Relaxed point defects in GeSi2O6 (C2/c)

Each is one defect in a periodic cell, named by the atoms that it adds and removes. Nearby atoms may have rearranged, and its site needn't be the most stable one. Unless it was free, the lattice is the bulk crystal's, which may come from another functional.

N in place of one O atom (Ge8NO47Si16, charge +1, atomic moments summing to 1.4 μB), loosely relaxed in r2SCAN:
72
Lattice="-0.1102 5.3591 -8.9754 -0.1102 -5.3591 -8.9754 -10.4569 0 0.1668" pbc="T T T"
O -2.546 -1.155 -15.882
O -8.446 0.166 -15.694
O -5.016 -0.21 -15.516
N -0.295 1.317 -15.513
Si -9.279 0.772 -14.483
Si -5.285 0.837 -14.327
O -8.703 2.16 -13.936
O -3.858 1.189 -13.645
O -9.732 -0.269 -13.385
O -6.332 0.193 -13.272
O -1.718 -1.219 -13.16
O -7.29 -2.196 -12.669
Si -0.302 -0.908 -12.448
Ge -3.427 2.201 -12.28
Ge -8.66 -3.181 -12.187
Si -6.573 -0.868 -12.077
O -4.818 3.165 -11.821
O -10.067 -2.242 -11.694
O -5.126 -1.228 -11.443
O -0.538 0.19 -11.304
O -7.565 -0.209 -10.983
O -2.988 1.201 -10.913
O -8.214 -4.176 -10.819
O -3.302 -3.166 -10.479
O -8.518 2.195 -10.422
Si -6.77 -4.502 -10.157
Si -1.555 0.864 -10.239
Ge -4.708 -2.2 -10.049
Ge -9.92 3.15 -9.97
Si -2.646 -4.534 -9.917
Si -7.816 0.866 -9.812
O -0.86 2.203 -9.653
O -6.096 -3.155 -9.562
O -1.183 -4.171 -9.263
O -6.381 1.225 -9.15
O -1.821 -0.197 -9.053
O -7.022 5.161 -8.964
O -3.616 -5.171 -8.801
O -4.301 -1.161 -8.696
O -8.822 0.232 -8.71
O -9.486 4.162 -8.6
O -9.816 -2.151 -8.19
O -4.537 3.137 -8.18
Ge -0.832 -3.017 -8.02
Si -2.889 -0.798 -8.002
Si -8.047 4.474 -7.935
Ge -5.961 2.198 -7.757
Si -3.878 4.501 -7.604
Si -9.113 -0.817 -7.537
O -2.214 -2.166 -7.401
O -7.371 3.151 -7.309
O -7.711 -1.252 -6.86
O -3.132 0.24 -6.807
O -10.143 -0.208 -6.459
O -5.583 1.193 -6.373
O -5.859 -3.178 -5.959
O -0.644 2.196 -6.031
Si -4.141 0.863 -5.706
Ge -2.046 3.141 -5.56
Ge -7.215 -2.187 -5.476
Si -10.418 0.85 -5.269
O -3.46 2.21 -5.113
O -8.989 1.188 -4.587
O -4.374 -0.209 -4.53
O -0.987 0.191 -4.377
O -6.821 -1.184 -4.109
O -1.908 -2.223 -3.796
Si -5.378 -0.843 -3.437
Si -1.234 -0.873 -3.195
O -10.249 -1.215 -2.367
O -5.64 0.216 -2.257
O -2.253 -0.237 -2.11

N in place of one O atom (Ge8NO47Si16, charge +3), loosely relaxed in r2SCAN:
72
Lattice="-0.1102 5.3591 -8.9754 -0.1102 -5.3591 -8.9754 -10.4569 0 0.1668" pbc="T T T"
O -2.652 -1.115 -15.869
O -8.672 0.302 -15.76
O -5.142 -0.151 -15.674
O -0.618 1.18 -14.894
Si -9.476 0.782 -14.448
Si -5.28 0.864 -14.445
O -3.737 1.108 -13.924
O -8.81 2.194 -13.948
O -9.549 -0.358 -13.326
O -6.253 0.297 -13.288
O -1.599 -1.258 -13.115
O -7.108 -2.155 -12.724
Ge -3.249 2.058 -12.56
Ge -8.464 -3.191 -12.368
Si -10.601 -1.017 -12.263
Si -6.505 -0.779 -12.112
O -4.606 3.034 -12.05
O -9.899 -2.389 -11.733
O -5.044 -1.079 -11.455
O -0.366 -0.012 -11.189
O -2.696 1.227 -11.159
O -7.523 -0.191 -11.001
O -3.499 -3.377 -10.723
O -8.547 2.176 -10.377
Ge -4.706 -2.193 -10.163
Si -1.442 0.726 -10.239
Ge -9.977 3.086 -9.92
Si -7.841 0.837 -9.809
O -6.104 -3.186 -9.745
O -0.787 2.019 -9.522
O -1.924 -0.309 -9.088
O -6.477 1.177 -9.018
O -7.107 5.203 -8.995
O -3.664 -5.326 -8.949
O -4.331 -1.336 -8.702
O -8.875 0.104 -8.742
O -9.587 4.261 -8.694
O -10.154 -2.969 -8.564
O -4.641 3.1 -8.183
Si -2.999 -0.802 -7.984
Si -8.188 4.58 -7.94
Ge -6.107 2.264 -7.693
N -10.111 -2.226 -7.646
Si -3.955 4.463 -7.65
Si -9.054 -0.683 -7.393
O -7.517 3.245 -7.316
O -2.441 -2.123 -7.146
O -3.303 0.362 -6.925
O -7.727 -1.22 -6.718
O -10.231 -0.181 -6.407
O -5.708 1.342 -6.251
Ge -1.064 -2.556 -6.204
O -0.698 2.266 -6.101
O -5.831 -3.084 -5.941
Si -4.217 0.981 -5.737
Ge -2.069 3.23 -5.548
Ge -7.247 -2.247 -5.357
Si -10.413 1.012 -5.282
O -3.455 2.252 -5.089
O -8.897 1.307 -4.822
O -4.386 -0.149 -4.578
O -1.802 -2.162 -4.333
O -0.895 0.329 -4.318
O -6.768 -1.257 -3.97
Si -5.247 -0.977 -3.525
Si -1.256 -0.861 -3.323
O -10.446 -1.407 -2.369
O -2.511 -0.469 -2.375
O -7.792 0.909 -2.289
O -5.212 -0.009 -2.08
Si -3.54 0.404 -1.505
Si -6.589 0.768 -1.248

N in place of one O atom (Ge8NO47Si16, atomic moments summing to 0.7 μB), loosely relaxed in r2SCAN:
72
Lattice="-0.1102 5.3591 -8.9754 -0.1102 -5.3591 -8.9754 -10.4569 0 0.1668" pbc="T T T"
O -2.573 -1.184 -15.887
O -8.434 0.198 -15.675
O -5.023 -0.193 -15.507
O -0.42 1.215 -15.479
Si -9.465 0.844 -14.612
Si -5.285 0.858 -14.317
O -8.78 2.18 -13.994
O -3.85 1.204 -13.645
O -9.76 -0.218 -13.439
O -6.3 0.215 -13.236
O -1.74 -1.224 -13.139
O -7.257 -2.185 -12.659
Si -0.294 -0.856 -12.501
Ge -3.415 2.209 -12.278
Ge -8.651 -3.143 -12.188
Si -6.56 -0.851 -12.058
O -4.809 3.167 -11.811
O -10.049 -2.185 -11.725
O -5.121 -1.212 -11.406
O -0.54 0.212 -11.322
O -7.566 -0.208 -10.966
O -2.986 1.209 -10.904
O -8.215 -4.16 -10.834
O -3.306 -3.178 -10.495
O -8.531 2.204 -10.44
Si -6.783 -4.502 -10.156
Si -1.551 0.856 -10.237
Ge -4.695 -2.212 -10.032
Si -2.627 -4.523 -9.893
Ge -9.923 3.154 -9.941
Si -7.818 0.889 -9.816
O -6.097 -3.159 -9.563
O -0.858 2.193 -9.636
O -1.189 -4.191 -9.237
O -6.379 1.261 -9.171
O -1.803 -0.213 -9.058
O -7.047 5.16 -8.97
O -3.635 -5.154 -8.799
O -4.267 -1.192 -8.673
O -8.808 0.288 -8.684
O -9.484 4.139 -8.561
N -9.688 -2.23 -8.243
O -4.556 3.17 -8.2
Si -2.832 -0.868 -7.989
Ge -0.726 -3.153 -7.896
Si -8.055 4.506 -7.889
Ge -5.962 2.219 -7.765
Si -3.889 4.52 -7.602
Si -9.078 -0.788 -7.521
O -2.156 -2.227 -7.427
O -7.358 3.171 -7.288
O -7.68 -1.191 -6.809
O -3.096 0.179 -6.793
O -10.126 -0.166 -6.461
O -5.549 1.184 -6.414
O -0.641 2.212 -6.012
O -5.865 -3.158 -5.932
Si -4.122 0.831 -5.726
Ge -2.05 3.151 -5.552
Ge -7.266 -2.218 -5.449
Si -10.406 0.869 -5.259
O -3.443 2.173 -5.118
O -8.973 1.217 -4.585
O -4.409 -0.223 -4.543
O -0.959 0.201 -4.357
O -6.845 -1.226 -4.071
O -1.902 -2.205 -3.776
Si -5.398 -0.858 -3.434
Si -1.231 -0.856 -3.173
O -10.256 -1.193 -2.324
O -5.654 0.208 -2.256
O -2.267 -0.225 -2.105

N in place of one O atom (Ge8NO47Si16, charge +2, atomic moments summing to 0.7 μB), loosely relaxed in r2SCAN:
72
Lattice="-0.1102 5.3591 -8.9754 -0.1102 -5.3591 -8.9754 -10.4569 0 0.1668" pbc="T T T"
O -2.547 -1.176 -15.941
O -8.242 0.166 -15.57
O -0.253 0.85 -15.575
O -5.027 -0.261 -15.523
Si -9.341 0.685 -14.486
Si -5.302 0.785 -14.327
O -8.799 2.072 -13.871
O -3.875 1.19 -13.673
O -9.692 -0.367 -13.345
O -6.277 0.094 -13.243
O -1.73 -1.207 -13.115
Si -0.334 -0.799 -12.394
Ge -3.503 2.297 -12.367
O -7.259 -2.2 -12.347
O -4.982 3.177 -11.976
Ge -8.741 -3.04 -11.927
Si -6.581 -0.783 -11.931
O -10.122 -2.058 -11.43
O -0.6 0.442 -11.388
O -5.17 -1.047 -11.153
O -7.677 0.037 -11.057
O -3.035 1.449 -10.899
O -3.309 -3.27 -10.646
O -8.333 -4.02 -10.496
Si -1.581 1.122 -10.29
Si -6.791 -4.477 -10.131
O -8.559 2.401 -10.073
Si -2.728 -4.647 -10.033
Ge -4.606 -2.256 -10.021
Ge -9.977 3.403 -9.914
Si -7.939 0.919 -9.745
O -0.902 2.449 -9.614
O -1.185 -4.452 -9.508
O -5.991 -3.207 -9.537
O -1.764 0.074 -9.078
O -6.493 1.115 -9.06
O -6.933 5.146 -8.947
O -3.644 -5.171 -8.828
O -8.98 0.084 -8.787
O -3.891 -1.533 -8.577
O -9.496 4.659 -8.58
O -4.58 3.15 -8.253
Ge -10.465 -4.238 -8.144
N -0.102 -2.176 -8.123
Si -2.586 -0.794 -8.042
O -1.36 -2.083 -7.808
Ge -5.952 2.171 -7.781
Si -7.918 4.544 -7.849
Si -3.892 4.487 -7.631
Si -9.288 -0.845 -7.527
O -7.425 3.097 -7.367
O -8.023 -1.731 -7.093
O -2.926 -0.016 -6.696
O -5.422 1.09 -6.516
O -10.008 -0.085 -6.336
O -5.925 -3.26 -5.969
O -0.555 2.292 -6.008
Si -4.017 0.788 -5.758
Ge -7.349 -2.34 -5.559
Ge -1.997 3.205 -5.572
Si -10.382 0.967 -5.156
O -3.368 2.17 -5.232
O -4.385 -0.165 -4.525
O -6.909 -1.106 -4.407
O -1.038 0.275 -4.378
O -9.038 1.315 -4.327
O -1.929 -2.212 -3.924
Si -5.526 -0.813 -3.587
Si -1.313 -0.862 -3.275
O -10.308 -1.083 -2.377
O -5.919 0.216 -2.403
O -2.442 -0.384 -2.217
